Relaxed surfaces of GeO (P21/c)

Miller indices refer to the conventional cell with roughly a = 5.2 Å, b = 4.6 Å, c = 5.5 Å, beta = 102.8°. A slab's termination, or an adsorbate's site, needn't be the most stable one. Unless it was free, the lattice is the bulk crystal's, which may come from another functional.

A (100) slab (12 Ge and 12 O atoms), relaxed in r2SCAN+rVV10:
24
Lattice="4.6221 0 0 0 5.4954 0 0 0 26.4535" pbc="T T F"
Ge 4.513 0.908 7.093
Ge 2.42 3.656 7.093
O 3.179 2.032 7.828
O 3.754 4.779 7.828
O 0.879 0.719 8.763
O 1.432 3.467 8.763
Ge 2.196 1.854 9.503
Ge 0.115 4.601 9.503
Ge 4.508 2.052 12.021
Ge 2.425 4.8 12.021
O 3.741 0.442 12.753
O 3.193 3.19 12.753
O 0.881 1.861 13.701
O 1.43 4.609 13.701
Ge 0.114 0.251 14.433
Ge 2.197 2.999 14.433
Ge 2.426 0.45 16.951
Ge 4.507 3.197 16.951
O 3.743 1.584 17.69
O 3.19 4.332 17.69
O 1.443 0.272 18.625
O 0.868 3.019 18.625
Ge 0.109 1.395 19.361
Ge 2.202 4.143 19.361

A (100) slab (16 Ge and 16 O atoms), relaxed in r2SCAN+rVV10 with the first 12 atoms held:
32
Lattice="4.6221 0 0 0 5.4954 0 0 0 31.5075" pbc="T T F"
O 3.769 0.425 12.706
O 3.164 3.173 12.706
O 0.853 1.878 13.747
O 1.458 4.626 13.747
Ge 0.073 0.236 14.449
Ge 2.238 2.983 14.449
Ge 2.384 0.472 17.058
Ge 4.549 3.219 17.058
O 3.769 1.577 17.761
O 3.164 4.324 17.761
O 1.458 0.282 18.801
O 0.853 3.03 18.801
Ge 4.516 0.901 7.077
Ge 2.417 3.649 7.077
O 3.178 2.023 7.808
O 3.756 4.77 7.808
O 0.876 0.711 8.752
O 1.435 3.459 8.752
Ge 2.201 1.842 9.485
Ge 0.11 4.59 9.485
Ge 4.532 2.059 12.026
Ge 2.401 4.806 12.026
Ge 0.09 1.396 19.482
Ge 2.221 4.144 19.482
Ge 2.421 1.613 22.022
Ge 4.512 4.36 22.022
O 3.746 2.744 22.756
O 3.187 5.491 22.756
O 1.445 1.432 23.7
O 0.867 4.18 23.7
Ge 0.106 2.554 24.431
Ge 2.205 5.301 24.431
